Relaxed structures from a DFT study of Ag on Pd's site at the 1/2⟨110⟩ edge dislocation in Pd (Fm-3m)

They can include metastable forms and reference structures, such as a clean host or a free molecule. Learned potentials proposed many of the starting structures, and made any amorphous part.

The defect in the dipole's cell (AgPd743), relaxed in PBEsol with the first 502 atoms held:
744
Lattice="42.7653 0 0 0.0709 26.8455 2.3746 0 0 9.4982" pbc="T T T"
Pd 19.952 1.072 0.744
Pd 17.099 1.223 0.717
Pd 11.375 1.429 0.677
Pd 14.242 1.353 0.69
Pd 28.56 7.422 0.691
Pd 31.296 7.415 0.692
Pd 34.032 7.45 0.688
Pd 25.825 7.469 0.686
Pd 36.768 7.527 0.678
Pd 23.094 7.56 0.677
Pd 17.703 7.836 0.699
Pd 2.09 7.926 0.721
Pd 28.476 0.742 0.797
Pd 31.314 0.733 0.797
Pd 25.638 0.809 0.789
Pd 34.149 0.783 0.792
Pd 22.799 0.926 0.769
Pd 36.985 0.884 0.775
Pd 39.826 1.018 0.753
Pd 15.075 7.994 0.783
Pd 4.701 8.055 0.832
Pd 12.482 8.064 0.921
Pd 9.889 8.043 1.013
Pd 7.291 8.064 0.969
Pd 1.243 3.424 1.444
Pd 15.761 3.484 1.424
Pd 4.111 3.552 1.403
Pd 7.01 3.616 1.367
Pd 9.948 3.619 1.358
Pd 12.875 3.589 1.381
Pd 29.904 2.946 1.537
Pd 27.099 2.981 1.532
Pd 32.707 2.965 1.535
Pd 35.514 3.035 1.523
Pd 24.288 3.066 1.517
Pd 38.33 3.146 1.502
Pd 21.464 3.19 1.493
Pd 18.623 3.336 1.463
Pd 41.16 3.28 1.475
Pd 27.237 9.691 1.487
Pd 29.941 9.666 1.484
Pd 32.646 9.678 1.485
Pd 35.349 9.732 1.488
Pd 24.538 9.759 1.493
Pd 38.043 9.832 1.492
Pd 21.853 9.876 1.502
Pd 19.187 10.027 1.525
Pd 40.721 9.968 1.505
Pd 24.655 16.544 1.531
Pd 27.312 16.476 1.466
Pd 35.27 16.51 1.518
Pd 16.535 10.191 1.566
Pd 13.882 10.313 1.624
Pd 22.004 16.691 1.582
Pd 19.348 16.853 1.617
Pd 16.674 16.993 1.633
Pd 11.226 10.348 1.686
Pd 8.475 5.786 1.98
Pd 11.438 5.781 2
Pd 14.426 5.729 2.107
Pd 5.493 5.775 2.059
Pd 28.671 18.769 2.139
Pd 31.27 18.771 2.126
Pd 39.642 5.413 2.242
Pd 20.17 5.457 2.229
Pd 42.453 5.544 2.21
Pd 17.334 5.599 2.187
Pd 2.546 5.68 2.16
Pd 33.861 18.747 2.239
Pd 25.754 5.236 2.28
Pd 28.529 5.183 2.29
Pd 31.3 5.176 2.292
Pd 34.073 5.216 2.284
Pd 22.97 5.331 2.259
Pd 36.852 5.298 2.267
Pd 28.608 11.935 2.284
Pd 31.292 11.929 2.282
Pd 25.925 11.978 2.299
Pd 33.977 11.957 2.293
Pd 36.66 12.037 2.307
Pd 23.247 12.076 2.317
Pd 20.579 12.222 2.337
Pd 26.081 18.765 2.265
Pd 17.918 12.384 2.362
Pd 15.253 12.525 2.39
Pd 23.479 18.884 2.389
Pd 20.831 19.043 2.447
Pd 27.077 25.413 2.45
Pd 24.215 25.512 2.43
Pd 35.701 25.475 2.435
Pd 21.361 25.654 2.402
Pd 18.509 25.806 2.376
Pd 15.665 25.943 2.352
Pd 18.136 19.185 2.457
Pd 29.957 25.375 2.454
Pd 32.839 25.394 2.452
Pd 21.734 7.62 3.048
Pd 38.132 7.58 3.047
Pd 40.849 7.706 3.042
Pd 38.405 0.949 3.139
Pd 21.376 0.997 3.132
Pd 18.526 1.148 3.105
Pd 15.671 1.293 3.078
Pd 12.811 1.399 3.056
Pd 27.192 7.44 3.064
Pd 29.928 7.414 3.066
Pd 32.664 7.428 3.065
Pd 24.458 7.51 3.056
Pd 35.4 7.484 3.058
Pd 0.767 7.849 3.065
Pd 19.036 7.759 3.056
Pd 16.382 7.917 3.107
Pd 3.401 8 3.143
Pd 27.286 14.213 3.079
Pd 29.957 14.196 3.06
Pd 32.628 14.201 3.073
Pd 35.302 14.25 3.103
Pd 24.613 14.282 3.111
Pd 21.947 14.417 3.14
Pd 29.895 0.73 3.172
Pd 27.057 0.769 3.169
Pd 32.732 0.751 3.17
Pd 35.567 0.828 3.159
Pd 24.219 0.863 3.154
Pd 13.777 8.047 3.224
Pd 19.286 14.579 3.166
Pd 16.62 14.729 3.186
Pd 16.91 21.475 3.249
Pd 5.997 8.076 3.279
Pd 22.554 21.204 3.323
Pd 19.713 21.346 3.279
Pd 8.589 8.047 3.383
Pd 11.187 8.053 3.356
Pd 25.473 21.079 3.41
Pd 34.409 21.052 3.43
Pd 28.462 21.038 3.511
Pd 31.424 21.034 3.52
Pd 8.476 3.621 3.733
Pd 11.417 3.611 3.74
Pd 17.194 3.412 3.819
Pd 42.581 3.352 3.835
Pd 2.674 3.493 3.799
Pd 14.322 3.546 3.776
Pd 5.555 3.595 3.758
Pd 28.638 16.471 3.814
Pd 31.287 16.468 3.807
Pd 31.305 2.949 3.912
Pd 25.695 3.018 3.901
Pd 28.502 2.957 3.91
Pd 34.11 2.994 3.905
Pd 22.878 3.124 3.88
Pd 36.921 3.086 3.888
Pd 39.743 3.211 3.863
Pd 20.046 3.261 3.853
Pd 25.887 9.719 3.865
Pd 28.589 9.673 3.86
Pd 31.293 9.667 3.858
Pd 33.998 9.699 3.861
Pd 23.193 9.812 3.871
Pd 36.698 9.776 3.864
Pd 20.518 9.949 3.886
Pd 39.384 9.897 3.871
Pd 17.86 10.109 3.918
Pd 25.983 16.498 3.874
Pd 33.941 16.477 3.86
Pd 23.329 16.611 3.933
Pd 36.597 16.566 3.922
Pd 12.553 10.34 4.032
Pd 15.209 10.262 3.968
Pd 20.678 16.774 3.976
Pd 18.014 16.927 4.001
Pd 15.33 17.049 4.011
Pd 21.264 23.466 4.046
Pd 18.42 23.614 4.015
Pd 15.594 23.741 3.99
Pd 27.017 23.224 4.127
Pd 29.948 23.201 4.147
Pd 32.884 23.208 4.133
Pd 24.128 23.321 4.086
Pd 35.778 23.281 4.095
Pd 6.989 5.788 4.382
Pd 9.954 5.783 4.352
Pd 12.933 5.767 4.423
Pd 4.006 5.738 4.491
Pd 15.892 5.67 4.529
Pd 29.97 18.778 4.488
Pd 32.567 18.753 4.546
Pd 24.363 5.279 4.645
Pd 21.572 5.391 4.62
Pd 38.245 5.352 4.63
Pd 18.758 5.527 4.585
Pd 41.043 5.477 4.601
Pd 1.108 5.613 4.563
Pd 27.376 18.756 4.569
Pd 27.142 5.204 4.661
Pd 29.914 5.174 4.666
Pd 32.686 5.19 4.664
Pd 35.461 5.252 4.652
Pd 29.95 11.928 4.655
Pd 32.635 11.937 4.661
Pd 24.585 12.019 4.683
Pd 27.267 11.95 4.665
Pd 35.319 11.989 4.675
Pd 21.912 12.145 4.7
Pd 37.998 12.097 4.69
Pd 19.249 12.303 4.723
Pd 24.784 18.811 4.709
Pd 35.158 18.776 4.685
Pd 17.086 25.878 4.738
Pd 14.246 25.999 4.718
Pd 16.587 12.46 4.75
Pd 13.917 12.572 4.78
Pd 22.162 18.965 4.8
Pd 19.489 19.117 4.83
Pd 16.778 19.246 4.829
Pd 28.514 25.386 4.828
Pd 31.4 25.377 4.828
Pd 34.272 25.427 4.82
Pd 25.645 25.455 4.817
Pd 37.128 25.535 4.797
Pd 22.787 25.58 4.791
Pd 19.934 25.73 4.764
Pd 11.375 1.429 5.426
Pd 14.242 1.353 5.44
Pd 28.56 7.422 5.44
Pd 31.296 7.415 5.441
Pd 34.032 7.45 5.437
Pd 25.825 7.469 5.435
Pd 36.768 7.527 5.427
Pd 23.094 7.56 5.426
Pd 39.493 7.641 5.417
Pd 20.381 7.686 5.423
Pd 17.703 7.836 5.448
Pd 42.196 7.776 5.423
Pd 28.622 14.201 5.441
Pd 31.292 14.196 5.437
Pd 28.476 0.742 5.546
Pd 31.314 0.733 5.546
Pd 25.638 0.809 5.538
Pd 34.149 0.783 5.541
Pd 22.799 0.926 5.518
Pd 36.985 0.884 5.524
Pd 39.826 1.018 5.502
Pd 19.952 1.072 5.493
Pd 17.099 1.223 5.466
Pd 2.09 7.926 5.47
Pd 15.075 7.994 5.532
Pd 25.949 14.239 5.47
Pd 33.965 14.218 5.462
Pd 23.279 14.343 5.501
Pd 36.638 14.301 5.492
Pd 20.617 14.498 5.528
Pd 4.701 8.055 5.581
Pd 17.954 14.658 5.551
Pd 15.282 14.788 5.569
Pd 18.308 21.413 5.638
Pd 15.515 21.529 5.611
Pd 7.291 8.064 5.718
Pd 12.482 8.064 5.67
Pd 24 21.135 5.733
Pd 35.89 21.095 5.75
Pd 21.126 21.276 5.673
Pd 9.889 8.043 5.763
Pd 26.969 21.048 5.843
Pd 29.944 21.037 5.902
Pd 32.912 21.034 5.86
Pd 7.01 3.616 6.116
Pd 9.948 3.619 6.107
Pd 12.875 3.589 6.13
Pd 21.464 3.19 6.242
Pd 18.623 3.336 6.212
Pd 41.16 3.28 6.225
Pd 1.243 3.424 6.193
Pd 15.761 3.484 6.173
Pd 4.111 3.552 6.153
Pd 27.237 9.691 6.236
Pd 29.941 9.666 6.233
Pd 32.646 9.678 6.234
Pd 35.349 9.732 6.237
Pd 24.538 9.759 6.242
Pd 38.043 9.832 6.241
Pd 27.312 16.476 6.215
Pd 29.963 16.471 6.176
Pd 32.613 16.466 6.203
Pd 29.904 2.946 6.286
Pd 27.099 2.981 6.281
Pd 32.707 2.965 6.284
Pd 35.514 3.035 6.272
Pd 24.288 3.066 6.266
Pd 38.33 3.146 6.251
Pd 21.853 9.876 6.251
Pd 19.187 10.027 6.274
Pd 40.721 9.968 6.254
Pd 16.535 10.191 6.316
Pd 24.655 16.544 6.28
Pd 35.27 16.51 6.268
Pd 22.004 16.691 6.331
Pd 11.226 10.348 6.435
Pd 13.882 10.313 6.373
Pd 19.348 16.853 6.366
Pd 16.674 16.993 6.382
Pd 22.693 23.391 6.439
Pd 19.839 23.541 6.404
Pd 17.005 23.681 6.376
Pd 28.478 23.206 6.516
Pd 31.42 23.2 6.519
Pd 34.336 23.234 6.49
Pd 25.568 23.262 6.482
Pd 8.475 5.786 6.729
Pd 11.438 5.781 6.749
Pd 5.493 5.775 6.808
Pd 17.334 5.599 6.937
Pd 2.546 5.68 6.909
Pd 14.426 5.729 6.856
Pd 28.671 18.769 6.888
Pd 31.27 18.771 6.875
Pd 25.754 5.236 7.029
Pd 28.529 5.183 7.039
Pd 31.3 5.176 7.041
Pd 34.073 5.216 7.034
Pd 22.97 5.331 7.008
Pd 36.852 5.298 7.016
Pd 39.642 5.413 6.991
Pd 20.17 5.457 6.978
Pd 42.453 5.544 6.959
Pd 28.608 11.935 7.033
Pd 31.292 11.929 7.031
Pd 25.925 11.978 7.048
Pd 33.977 11.957 7.042
Pd 33.861 18.747 6.988
Pd 26.081 18.765 7.015
Pd 36.66 12.037 7.057
Pd 23.247 12.076 7.066
Pd 20.579 12.222 7.086
Pd 17.918 12.384 7.111
Pd 15.253 12.525 7.139
Pd 23.479 18.884 7.138
Pd 18.509 25.806 7.125
Pd 15.665 25.943 7.102
Pd 20.831 19.043 7.196
Pd 18.136 19.185 7.206
Pd 27.077 25.413 7.199
Pd 29.957 25.375 7.203
Pd 32.839 25.394 7.201
Pd 24.215 25.512 7.179
Pd 35.701 25.475 7.185
Pd 21.361 25.654 7.152
Pd 15.671 1.293 7.827
Pd 12.811 1.399 7.805
Pd 27.192 7.44 7.813
Pd 29.928 7.414 7.815
Pd 32.664 7.428 7.814
Pd 24.458 7.51 7.805
Pd 35.4 7.484 7.807
Pd 21.734 7.62 7.797
Pd 38.132 7.58 7.796
Pd 40.849 7.706 7.791
Pd 0.767 7.849 7.814
Pd 19.036 7.759 7.804
Pd 27.286 14.213 7.828
Pd 29.957 14.196 7.809
Pd 32.628 14.201 7.822
Pd 29.895 0.73 7.921
Pd 27.057 0.769 7.918
Pd 32.732 0.751 7.919
Pd 35.567 0.828 7.908
Pd 24.219 0.863 7.903
Pd 38.405 0.949 7.887
Pd 21.376 0.997 7.88
Pd 18.526 1.148 7.854
Pd 16.382 7.917 7.856
Pd 3.401 8 7.892
Pd 35.302 14.25 7.852
Pd 24.613 14.282 7.861
Pd 21.947 14.417 7.889
Pd 19.286 14.579 7.915
Pd 16.62 14.729 7.935
Pd 13.777 8.047 7.973
Pd 5.997 8.076 8.028
Pd 19.713 21.346 8.029
Pd 16.91 21.475 7.998
Pd 8.589 8.047 8.132
Pd 11.187 8.053 8.105
Pd 22.554 21.204 8.073
Pd 25.473 21.079 8.159
Pd 34.409 21.052 8.179
Pd 28.462 21.038 8.261
Pd 31.423 21.034 8.269
Pd 2.674 3.493 8.548
Pd 14.322 3.546 8.525
Pd 5.555 3.595 8.507
Pd 8.476 3.621 8.482
Pd 11.417 3.611 8.489
Pd 22.878 3.124 8.629
Pd 36.921 3.086 8.637
Pd 39.743 3.211 8.612
Pd 20.046 3.261 8.602
Pd 17.194 3.412 8.568
Pd 42.581 3.352 8.584
Pd 25.887 9.719 8.614
Pd 28.589 9.673 8.609
Pd 31.293 9.667 8.607
Pd 33.998 9.699 8.61
Pd 23.193 9.812 8.62
Pd 36.698 9.776 8.613
Pd 20.518 9.949 8.635
Pd 39.384 9.897 8.62
Pd 25.983 16.498 8.622
Pd 28.638 16.471 8.563
Pd 31.287 16.468 8.556
Pd 33.941 16.477 8.609
Pd 31.305 2.949 8.66
Pd 25.695 3.018 8.65
Pd 28.502 2.957 8.659
Pd 34.11 2.994 8.654
Pd 17.86 10.109 8.667
Pd 15.209 10.262 8.717
Pd 23.329 16.611 8.682
Pd 36.597 16.566 8.671
Pd 20.678 16.774 8.725
Pd 18.014 16.927 8.75
Pd 15.594 23.741 8.739
Pd 12.553 10.34 8.781
Pd 15.33 17.049 8.76
Pd 24.128 23.321 8.835
Pd 35.778 23.281 8.844
Pd 21.264 23.466 8.795
Pd 18.42 23.614 8.764
Pd 27.017 23.224 8.877
Pd 29.948 23.201 8.896
Pd 32.884 23.208 8.882
Pd 6.989 5.788 9.131
Pd 9.954 5.783 9.101
Pd 4.006 5.738 9.24
Pd 12.933 5.767 9.172
Pd 29.97 18.778 9.237
Pd 18.758 5.527 9.334
Pd 1.108 5.613 9.312
Pd 15.892 5.67 9.278
Pd 27.376 18.756 9.318
Pd 32.567 18.753 9.295
Pd 27.142 5.204 9.41
Pd 29.914 5.174 9.415
Pd 32.686 5.19 9.413
Pd 24.363 5.279 9.394
Pd 35.461 5.252 9.401
Pd 21.572 5.391 9.368
Pd 38.245 5.352 9.379
Pd 41.043 5.477 9.35
Pd 29.95 11.928 9.404
Pd 32.635 11.937 9.41
Pd 24.585 12.02 9.431
Pd 27.267 11.95 9.414
Pd 35.319 11.989 9.424
Pd 21.912 12.145 9.449
Pd 37.998 12.097 9.438
Pd 35.158 18.776 9.434
Pd 19.249 12.303 9.472
Pd 16.587 12.46 9.499
Pd 13.917 12.572 9.529
Pd 24.784 18.811 9.458
Pd 22.162 18.965 9.549
Pd 37.128 25.535 9.546
Pd 22.787 25.58 9.54
Pd 19.934 25.73 9.513
Pd 17.086 25.878 9.487
Pd 14.246 25.999 9.467
Pd 19.489 19.117 9.579
Pd 16.778 19.246 9.578
Pd 28.514 25.386 9.577
Pd 31.4 25.377 9.577
Pd 34.272 25.427 9.569
Pd 25.645 25.455 9.565
Pd 39.493 7.641 10.166
Pd 20.381 7.686 10.172
Pd 42.196 7.776 10.172
Pd 25.949 14.239 10.219
Pd 28.622 14.201 10.19
Pd 31.292 14.196 10.186
Pd 33.965 14.218 10.21
Pd 23.279 14.343 10.25
Pd 36.638 14.301 10.241
Pd 20.617 14.498 10.277
Pd 17.954 14.658 10.3
Pd 15.282 14.788 10.318
Pd 21.126 21.276 10.422
Pd 18.308 21.413 10.386
Pd 15.515 21.529 10.36
Pd 24 21.135 10.482
Pd 35.89 21.095 10.499
Pd 26.969 21.048 10.592
Pd 32.912 21.034 10.609
Pd 29.944 21.037 10.651
Pd 29.963 16.471 10.925
Pd 32.613 16.466 10.952
Pd 17.005 23.681 11.125
Pd 34.336 23.234 11.239
Pd 25.568 23.262 11.231
Pd 22.693 23.391 11.188
Pd 19.839 23.541 11.153
Pd 28.478 23.206 11.265
Pd 31.42 23.2 11.267
Pd 42.672 1.163 0.729
Pd 2.758 1.3 0.702
Pd 5.615 1.402 0.681
Pd 8.49 1.444 0.675
Pd 0.616 10.12 1.539
Pd 3.267 10.267 1.589
Pd 37.921 16.636 1.573
Pd 40.574 16.789 1.614
Pd 0.479 16.933 1.637
Pd 3.165 17.039 1.641
Pd 5.878 17.109 1.645
Pd 8.579 17.147 1.649
Pd 11.284 17.139 1.645
Pd 13.984 17.09 1.639
Pd 5.924 10.346 1.653
Pd 8.578 10.349 1.702
Pd 39.332 12.165 2.325
Pd 41.996 12.317 2.35
Pd 4.316 26.001 2.341
Pd 12.827 26.041 2.337
Pd 7.153 26.074 2.332
Pd 9.99 26.086 2.332
Pd 1.893 12.466 2.379
Pd 4.564 12.575 2.409
Pd 7.239 12.616 2.439
Pd 9.91 12.621 2.446
Pd 12.581 12.6 2.423
Pd 36.458 18.835 2.371
Pd 39.094 18.985 2.444
Ag 4.472 19.341 2.448
Pd 15.415 19.298 2.449
Pd 7.225 19.391 2.441
Pd 9.957 19.401 2.44
Pd 12.686 19.37 2.442
Pd 38.554 25.601 2.41
Pd 41.401 25.745 2.386
Pd 1.479 25.887 2.362
Pd 41.774 19.125 2.464
Pd 1.723 19.248 2.459
Pd 41.248 1.09 3.116
Pd 1.332 1.234 3.09
Pd 4.185 1.358 3.065
Pd 7.05 1.431 3.051
Pd 9.933 1.443 3.05
Pd 37.971 14.365 3.132
Pd 40.633 14.515 3.16
Pd 0.532 14.667 3.184
Pd 3.206 14.79 3.203
Pd 13.943 14.832 3.203
Pd 5.891 14.862 3.219
Pd 8.575 14.888 3.227
Pd 11.26 14.879 3.22
Pd 3.015 21.542 3.239
Pd 5.813 21.62 3.223
Pd 8.58 21.642 3.214
Pd 11.351 21.63 3.217
Pd 14.126 21.573 3.228
Pd 37.342 21.154 3.337
Pd 40.192 21.288 3.292
Pd 0.234 21.418 3.26
Pd 42.053 10.043 3.894
Pd 1.941 10.198 3.936
Pd 4.595 10.319 3.994
Pd 39.247 16.713 3.97
Pd 41.908 16.865 4.002
Pd 1.825 16.999 4.016
Pd 4.52 17.08 4.029
Pd 7.223 17.141 4.023
Pd 9.93 17.149 4.022
Pd 12.634 17.12 4.017
Pd 41.486 23.554 4.027
Pd 1.543 23.694 4.003
Pd 4.366 23.793 3.979
Pd 12.783 23.829 3.974
Pd 7.18 23.865 3.971
Pd 9.979 23.869 3.969
Pd 9.901 10.348 4.078
Pd 7.252 10.353 4.059
Pd 38.643 23.411 4.056
Pd 40.665 12.241 4.711
Pd 0.562 12.395 4.738
Pd 42.821 25.819 4.75
Pd 2.898 25.949 4.725
Pd 5.734 26.045 4.71
Pd 8.573 26.089 4.708
Pd 11.41 26.072 4.709
Pd 3.227 12.528 4.768
Pd 5.901 12.603 4.8
Pd 8.574 12.622 4.821
Pd 11.245 12.616 4.812
Pd 37.77 18.91 4.791
Pd 40.433 19.057 4.834
Pd 0.373 19.189 4.836
Pd 3.097 19.299 4.839
Pd 14.05 19.339 4.82
Pd 5.848 19.371 4.83
Pd 8.582 19.401 4.813
Pd 11.317 19.391 4.815
Pd 39.977 25.673 4.773
Pd 5.615 1.402 5.43
Pd 8.49 1.444 5.424
Pd 42.672 1.162 5.478
Pd 2.758 1.3 5.451
Pd 39.303 14.439 5.52
Pd 41.965 14.593 5.547
Pd 1.868 14.734 5.569
Pd 4.547 14.827 5.591
Pd 7.232 14.881 5.599
Pd 9.917 14.888 5.6
Pd 12.601 14.862 5.587
Pd 41.6 21.354 5.65
Pd 1.63 21.478 5.621
Pd 4.416 21.572 5.598
Pd 7.193 21.631 5.59
Pd 9.964 21.64 5.589
Pd 12.737 21.607 5.596
Pd 38.775 21.22 5.686
Pd 0.615 10.121 6.288
Pd 3.267 10.267 6.338
Pd 37.922 16.636 6.322
Pd 5.771 23.83 6.344
Pd 8.577 23.869 6.344
Pd 11.38 23.855 6.345
Pd 5.924 10.346 6.403
Pd 40.576 16.79 6.363
Pd 0.48 16.934 6.385
Pd 3.17 17.05 6.395
Pd 5.872 17.121 6.399
Pd 8.578 17.149 6.397
Pd 11.282 17.139 6.394
Pd 13.983 17.09 6.388
Pd 37.213 23.343 6.449
Pd 40.067 23.482 6.416
Pd 0.136 23.622 6.389
Pd 2.959 23.743 6.36
Pd 14.187 23.79 6.355
Pd 8.577 10.35 6.451
Pd 39.332 12.165 7.074
Pd 41.996 12.318 7.098
Pd 1.893 12.467 7.128
Pd 36.458 18.836 7.12
Pd 41.4 25.745 7.136
Pd 1.479 25.885 7.111
Pd 4.316 26.002 7.089
Pd 12.828 26.042 7.086
Pd 7.152 26.072 7.082
Pd 9.991 26.087 7.082
Pd 4.564 12.574 7.16
Pd 7.238 12.618 7.188
Pd 9.91 12.621 7.195
Pd 12.581 12.6 7.172
Pd 39.095 18.985 7.193
Pd 41.781 19.125 7.213
Pd 1.728 19.247 7.207
Pd 4.472 19.34 7.197
Pd 15.415 19.298 7.198
Pd 7.22 19.391 7.191
Pd 9.95 19.401 7.189
Pd 12.683 19.37 7.191
Pd 38.553 25.602 7.159
Pd 1.332 1.234 7.839
Pd 4.185 1.358 7.814
Pd 7.05 1.431 7.8
Pd 9.933 1.443 7.799
Pd 41.249 1.089 7.865
Pd 37.971 14.365 7.88
Pd 40.633 14.515 7.909
Pd 0.532 14.666 7.933
Pd 3.206 14.791 7.954
Pd 13.943 14.832 7.952
Pd 5.89 14.864 7.969
Pd 8.576 14.888 7.975
Pd 11.26 14.88 7.969
Pd 40.193 21.288 8.041
Pd 0.235 21.417 8.01
Pd 3.024 21.529 7.982
Pd 5.805 21.606 7.966
Pd 8.579 21.641 7.964
Pd 11.35 21.629 7.966
Pd 14.125 21.573 7.976
Pd 37.343 21.154 8.086
Pd 42.053 10.042 8.643
Pd 1.941 10.197 8.685
Pd 4.595 10.319 8.743
Pd 39.247 16.713 8.719
Pd 1.552 23.685 8.748
Pd 4.366 23.798 8.721
Pd 12.782 23.829 8.723
Pd 7.173 23.855 8.718
Pd 9.977 23.869 8.718
Pd 9.902 10.347 8.826
Pd 7.252 10.352 8.808
Pd 41.908 16.864 8.752
Pd 1.822 16.995 8.766
Pd 4.52 17.093 8.772
Pd 7.226 17.138 8.773
Pd 9.93 17.148 8.772
Pd 12.634 17.12 8.766
Pd 38.643 23.411 8.805
Pd 41.488 23.553 8.776
Pd 40.665 12.24 9.46
Pd 0.561 12.393 9.487
Pd 3.228 12.527 9.517
Pd 5.901 12.602 9.549
Pd 37.771 18.909 9.539
Pd 39.978 25.672 9.522
Pd 42.824 25.816 9.497
Pd 2.898 25.949 9.474
Pd 5.734 26.044 9.459
Pd 8.57 26.086 9.455
Pd 11.409 26.071 9.458
Pd 8.576 12.62 9.57
Pd 11.245 12.615 9.561
Pd 40.433 19.056 9.582
Pd 0.373 19.188 9.587
Pd 3.097 19.298 9.565
Pd 14.05 19.34 9.568
Pd 5.848 19.37 9.556
Pd 8.581 19.4 9.566
Pd 11.317 19.391 9.564
Pd 39.302 14.438 10.27
Pd 41.963 14.592 10.296
Pd 1.864 14.727 10.317
Pd 4.547 14.833 10.334
Pd 7.237 14.872 10.346
Pd 9.919 14.887 10.349
Pd 12.602 14.862 10.336
Pd 4.416 21.585 10.34
Pd 7.19 21.628 10.34
Pd 9.964 21.64 10.338
Pd 12.737 21.606 10.345
Pd 38.775 21.22 10.434
Pd 41.6 21.353 10.399
Pd 1.634 21.475 10.371
Pd 0.139 23.621 11.136
Pd 2.959 23.745 11.111
Pd 5.771 23.831 11.096
Pd 14.187 23.79 11.104
Pd 8.575 23.869 11.091
Pd 11.379 23.855 11.094
Pd 37.213 23.342 11.198
Pd 40.068 23.482 11.164
